Relaxed structures from a DFT study of the gas-phase reaction MoCl5 + Si(OOH)(OSiH3)3 → Mo(OOSi(OSiH3)3)Cl4 + HCl; second reactant: a molecular model of a hydroperoxide, surface modeled: silica

They can include metastable forms and fragments. Learned potentials proposed many of the starting structures.

A free molecule (4 Cl, 9 H, 1 Mo, 5 O and 4 Si atoms, doublet), relaxed in ωB97X-D3(BJ):
23
pbc="F F F"
Mo -0.051 -0.325 2.872
Cl 1.358 -1.642 1.544
Cl -1.716 -1.752 2.439
Cl 1.146 -0.926 4.654
Cl -1.428 0.916 4.203
O 0.579 1.198 1.993
O -0.549 0.898 1.172
Si -0.156 0.633 -0.502
O 1.406 0.814 -0.696
Si 3.01 0.556 -0.392
H 3.368 -0.829 -0.77
H 3.752 1.516 -1.244
H 3.303 0.816 1.033
O -0.772 -0.795 -0.864
Si -0.393 -2.358 -1.262
H 1.058 -2.46 -1.543
H -0.796 -3.265 -0.168
H -1.162 -2.674 -2.49
O -0.975 1.793 -1.246
Si -2.432 1.936 -2.015
H -3.525 1.591 -1.074
H -2.465 1.02 -3.182
H -2.558 3.341 -2.461

The reactants' complex (5 Cl, 10 H, 1 Mo, 5 O and 4 Si atoms, doublet), relaxed in ωB97X-D3(BJ):
25
pbc="F F F"
Mo -0.024 -1.065 2.688
Cl 0.697 -2.201 4.443
Cl -1.858 -0.109 3.528
Cl -1.22 -2.824 1.901
Cl 1.199 0.841 3.326
Cl 1.691 -1.538 1.259
O -0.794 1.574 1.125
H -0.039 1.738 1.734
O -0.655 0.166 0.901
Si -0.513 0.023 -0.803
O 0.874 0.68 -1.257
Si 2.395 1.178 -0.868
H 2.74 2.293 -1.781
H 3.346 0.058 -1.057
H 2.42 1.645 0.538
O -0.603 -1.542 -1.09
Si 0.313 -2.822 -1.595
H 1.68 -2.35 -1.925
H 0.36 -3.844 -0.528
H -0.331 -3.379 -2.808
O -1.764 0.795 -1.435
Si -2.347 2.337 -1.54
H -1.226 3.306 -1.477
H -3.3 2.583 -0.434
H -3.042 2.455 -2.844
